Relaxed structures: Zn0.5625Cd0.4375Se/Zn0.4375Cd0.3125Mg0.25Se on Zn0.625Cd0.375Se(001)

Each layer is strained to the substrate's lattice, and an alloy is one quasirandom cell.

Bulk Zn0.5625Cd0.4375Se, strained in its (001) plane (7 Cd, 16 Se and 9 Zn atoms), relaxed in r2SCAN+rVV10:
32
Lattice="8.235 0 0 0 8.235 0 0 0 11.7598" pbc="T T T"
Zn 0.034 0.035 0.67
Zn 4.083 0.039 0.666
Zn 0.039 4.077 0.672
Cd 4.074 4.072 0.668
Se 6.173 0.009 1.947
Se 2.061 0.116 2.071
Se 6.284 4.123 2.092
Se 1.949 3.997 2.224
Zn 2.036 1.994 3.638
Cd 2.047 6.229 3.631
Cd 6.192 6.241 3.643
Cd 6.185 2.008 3.653
Se 0.115 1.937 5.145
Se 3.993 1.95 5.12
Se 0.004 6.282 5.278
Se 4.117 6.282 5.256
Zn 0.035 0.035 6.677
Zn 4.076 0.04 6.673
Cd 0.05 4.068 6.68
Cd 4.071 4.073 6.677
Se 6.184 0.122 7.989
Se 2.043 0.011 8.115
Se 6.178 4.005 8.229
Se 2.06 4.127 8.359
Zn 2.037 1.999 9.587
Zn 6.205 1.987 9.581
Zn 2.035 6.256 9.591
Cd 6.21 6.253 9.588
Se 4.121 1.934 10.896
Se 0.004 2.04 10.997
Se 4.005 6.293 11.021
Se 0.122 6.186 11.122

Bulk Zn0.4375Cd0.3125Mg0.25Se, strained in its (001) plane (5 Cd, 4 Mg, 16 Se and 7 Zn atoms), relaxed in r2SCAN+rVV10:
32
Lattice="8.235 0 0 0 8.235 0 0 0 11.8286" pbc="T T T"
Cd 4.138 0.023 0.761
Zn 8.209 0.038 0.765
Cd 4.15 4.083 0.759
Cd 8.21 4.091 0.757
Se 1.947 0.116 2.226
Se 6.288 0.071 2.285
Se 2.062 4.01 2.351
Se 6.178 4.065 2.423
Zn 2.03 2.025 3.775
Zn 6.207 2.027 3.776
Cd 2.017 6.22 3.786
Mg 6.181 6.23 3.752
Se 4.121 1.972 5.116
Se 0 2.053 5.203
Se 4.175 6.235 5.284
Se 8.148 6.175 5.351
Zn 4.145 0.034 6.633
Zn 8.21 0.035 6.636
Mg 4.168 4.06 6.625
Zn 8.215 4.077 6.641
Se 2.057 8.194 7.937
Se 6.18 0.066 8.045
Se 2.007 4.168 8.001
Se 6.259 4.046 8.127
Cd 2.014 2.04 9.528
Zn 6.212 2.026 9.518
Mg 2.014 6.204 9.543
Mg 6.223 6.2 9.545
Se 4.228 2.055 10.933
Se 4.117 6.17 10.984
Se 8.119 1.949 11.062
Se 0.002 6.297 11.128

A superlattice of the two layers (20 Cd, 5 Mg, 48 Se and 23 Zn atoms), relaxed in r2SCAN:
96
Lattice="8.235 0 0 0 8.235 0 0 0 35.3826" pbc="T T T"
Zn 0.021 0.036 0.681
Zn 4.095 0.051 0.664
Zn 0.024 4.032 0.74
Cd 4.087 4.039 0.683
Se 6.167 0.043 1.974
Se 2.065 0.109 2.058
Se 6.268 4.094 2.147
Se 1.963 3.985 2.238
Zn 2.035 1.977 3.64
Cd 2.047 6.228 3.628
Cd 6.185 6.252 3.638
Cd 6.174 2.001 3.717
Se 3.971 1.94 5.141
Se 0.126 1.929 5.159
Se 0.001 6.283 5.272
Se 4.112 6.283 5.255
Zn 0.035 0.027 6.683
Zn 4.07 0.03 6.683
Cd 0.05 4.071 6.676
Cd 4.061 4.075 6.674
Se 6.178 0.121 7.983
Se 2.042 0.004 8.116
Se 6.172 4.002 8.217
Se 2.056 4.123 8.357
Zn 2.037 1.994 9.583
Zn 6.196 1.988 9.571
Zn 2.034 6.252 9.583
Cd 6.195 6.25 9.571
Se 4.117 1.934 10.893
Se 8.234 2.031 10.97
Se 3.998 6.293 11.013
Se 0.114 6.198 11.086
Zn 0.033 0.033 12.408
Zn 4.075 0.035 12.418
Zn 0.033 4.084 12.36
Cd 4.061 4.075 12.418
Se 6.177 8.229 13.685
Se 2.047 0.118 13.825
Se 6.3 4.144 13.788
Se 1.91 4.013 13.935
Cd 6.221 2.032 15.331
Zn 1.997 2.027 15.358
Cd 2.007 6.221 15.373
Cd 6.238 6.229 15.384
Se 4.01 2.063 16.737
Se 0.093 1.947 16.898
Se 4.122 6.176 16.924
Se 0.006 6.309 17.086
Zn 0.028 0.082 18.48
Cd 4.113 0.073 18.456
Cd 4.105 4.047 18.453
Cd 0.013 4.063 18.455
Se 6.291 0.1 19.941
Se 1.962 0.121 19.969
Se 2.061 4.011 20.088
Se 6.174 4.043 20.068
Mg 6.202 6.223 21.381
Zn 2.029 2.029 21.497
Zn 6.205 2.031 21.458
Cd 2.032 6.219 21.501
Se 4.129 1.986 22.807
Se 8.223 2.058 22.893
Se 4.215 6.23 22.944
Se 8.135 6.176 23.016
Zn 4.15 0.03 24.281
Zn 8.205 0.032 24.3
Mg 4.153 4.073 24.3
Zn 8.204 4.085 24.315
Se 2.062 8.188 25.587
Se 6.175 0.062 25.701
Se 2 4.178 25.664
Se 6.243 4.058 25.785
Cd 2.019 2.036 27.173
Zn 6.207 2.028 27.151
Mg 2.024 6.212 27.194
Mg 6.21 6.207 27.191
Se 4.235 2.053 28.577
Se 4.12 6.175 28.624
Se 8.111 1.952 28.687
Se 8.232 6.299 28.743
Cd 4.166 0.021 30.233
Zn 8.202 0.035 30.203
Cd 4.17 4.088 30.218
Cd 8.193 4.099 30.197
Se 1.942 0.121 31.64
Se 6.311 0.033 31.76
Se 2.057 4.004 31.766
Se 6.188 4.083 31.893
Zn 2.018 2.024 33.183
Zn 6.223 2.022 33.2
Cd 2.009 6.218 33.168
Mg 6.235 6.212 33.276
Se 4.11 1.933 34.481
Se 0.013 2.05 34.631
Se 4.138 6.277 34.684
Se 8.23 6.142 34.843
